Relaxed structures: Pa-3 ZnSe2(100) on F-43m HoNiSb(100)

1 cell of ZnSe2(100) on 2 of HoNiSb(100), with [001] along [001]; the film is strained by −0.1% and −0.1% in the plane and +0.4% along its normal. The learned potential PET-MAD placed the film on the substrate, for up to three pairs of terminations. DFT then relaxed up to 6 Å on each side of the interface, with the rest of the substrate held and the rest of the film rigid, and the same atoms of each slab alone.

The interface (16 Ho, 16 Ni, 16 Sb, 32 Se and 16 Zn atoms), relaxed in r2SCAN+rVV10:
96
Lattice="4.4356 4.4356 0 -4.4356 4.4356 0 0 0 64" pbc="T T F"
Ni 0.001 6.656 7.249
Ho -2.135 2.221 8.447
Ho 2.132 2.222 8.447
Sb -0.003 4.449 8.413
Sb -0.002 8.863 8.411
Ni -2.217 4.439 10.027
Ni 2.217 4.438 10.028
Sb -2.212 2.218 11.593
Sb 2.208 2.219 11.594
Ho -0.002 4.443 11.595
Ho -0.001 8.865 11.594
Ni 0 2.218 13.173
Ni 0 6.653 13.173
Sb 0 0 14.741
Ho -2.218 2.218 14.741
Ho 2.218 2.218 14.741
Sb 0 4.436 14.741
Ni -2.218 4.436 16.31
Ni 2.218 4.436 16.31
Ho 0 0 17.878
Sb -2.218 2.218 17.878
Sb 2.218 2.218 17.878
Ho 0 4.436 17.878
Ni 0 2.218 19.446
Ni 0 6.653 19.446
Sb 0 0 21.014
Ho -2.218 2.218 21.014
Ho 2.218 2.218 21.014
Sb 0 4.436 21.014
Ni -2.218 4.436 22.583
Ni 2.218 4.436 22.583
Ho 0 0 24.151
Sb -2.218 2.218 24.151
Sb 2.218 2.218 24.151
Ho 0 4.436 24.151
Ni 0 2.218 25.719
Ni 0 6.653 25.719
Ho -2.21 2.242 27.209
Ho -2.207 6.65 27.254
Sb 4.421 4.431 27.358
Sb 0.001 4.459 27.358
Ni 2.197 4.354 28.873
Ni -2.25 4.492 28.86
Sb 2.242 6.552 30.167
Sb 1.727 2.314 30.322
Ho -0.244 4.71 30.694
Ho 0.068 8.639 30.743
Ni -0.295 2.187 31.862
Se -1.039 6.779 32.406
Se -2.068 3.525 32.56
Se 0.391 1.093 33.959
Zn 3.025 3.978 34.291
Zn -0.553 3.238 34.481
Se 0.949 5.08 34.461
Se -2.096 3.508 36.41
Se -1.171 6.992 36.36
Zn 1.127 5.645 36.892
Zn 1.121 1.308 37.186
Se 3.325 4.499 37.718
Se -0.17 3.513 37.799
Se -2.369 5.716 39.546
Se 1.101 6.677 39.544
Zn -1.112 3.494 40.23
Zn 3.323 3.494 40.229
Se 0.14 1.269 40.918
Se 1.112 4.748 40.914
Se -2.075 3.487 42.695
Se -1.102 6.96 42.694
Zn 1.109 1.278 43.382
Zn 1.112 5.708 43.381
Se -0.147 3.498 44.066
Se 3.324 4.454 44.065
Se -2.369 5.716 45.848
Se 1.101 6.677 45.846
Zn -1.112 3.494 46.532
Zn 3.323 3.494 46.531
Se 0.14 1.269 47.22
Se 1.112 4.748 47.216
Se -2.075 3.487 48.996
Se -1.102 6.96 48.996
Zn 1.109 1.278 49.683
Zn 1.112 5.708 49.683
Se -0.147 3.498 50.368
Se 3.324 4.454 50.367
Se -2.354 5.71 52.124
Se 1.111 6.685 52.125
Zn 3.358 3.42 52.909
Zn -1.178 3.523 52.913
Se 0.117 1.28 53.43
Se 1.118 4.718 53.427
Se -2.039 3.55 55.418
Se -1.048 6.997 55.417
Zn 0.99 1.466 55.741
Zn 1.303 5.584 55.744
Se -0.041 3.582 56.712
Se 3.42 4.56 56.71

The strained slab of Pa-3 ZnSe2(100) alone (32 Se and 16 Zn atoms), relaxed in r2SCAN+rVV10:
48
Lattice="4.4356 4.4356 0 -4.4356 4.4356 0 0 0 38.4" pbc="T T F"
Se -2.265 5.845 7.409
Se 1.237 6.778 7.409
Zn -1.243 3.747 8.409
Zn -0.862 7.801 8.407
Se 0.187 1.343 8.733
Se 1.171 4.795 8.734
Se -2.09 3.533 10.721
Se -1.076 6.956 10.72
Zn 1.048 1.33 11.235
Zn 1.156 5.657 11.236
Se -0.116 3.514 12.023
Se 3.343 4.495 12.02
Se -2.351 5.736 13.79
Se 1.119 6.697 13.788
Zn -1.095 3.514 14.474
Zn 3.34 3.514 14.473
Se 0.157 1.29 15.162
Se 1.129 4.768 15.158
Se -2.057 3.507 16.939
Se -1.084 6.98 16.938
Zn 1.127 1.298 17.625
Zn 1.129 5.728 17.625
Se -0.129 3.519 18.31
Se 3.341 4.474 18.309
Se -2.351 5.736 20.092
Se 1.119 6.697 20.09
Zn -1.095 3.514 20.776
Zn 3.34 3.514 20.775
Se 0.157 1.29 21.464
Se 1.129 4.768 21.46
Se -2.057 3.507 23.24
Se -1.084 6.98 23.24
Zn 1.127 1.298 23.927
Zn 1.129 5.728 23.927
Se -0.129 3.519 24.612
Se 3.341 4.474 24.611
Se -2.337 5.73 26.368
Se 1.129 6.705 26.369
Zn 3.376 3.44 27.153
Zn -1.161 3.543 27.157
Se 0.134 1.3 27.674
Se 1.136 4.738 27.671
Se -2.022 3.57 29.662
Se -1.031 7.017 29.661
Zn 1.008 1.486 29.985
Zn 1.32 5.604 29.988
Se -0.024 3.602 30.955
Se 3.437 4.58 30.954
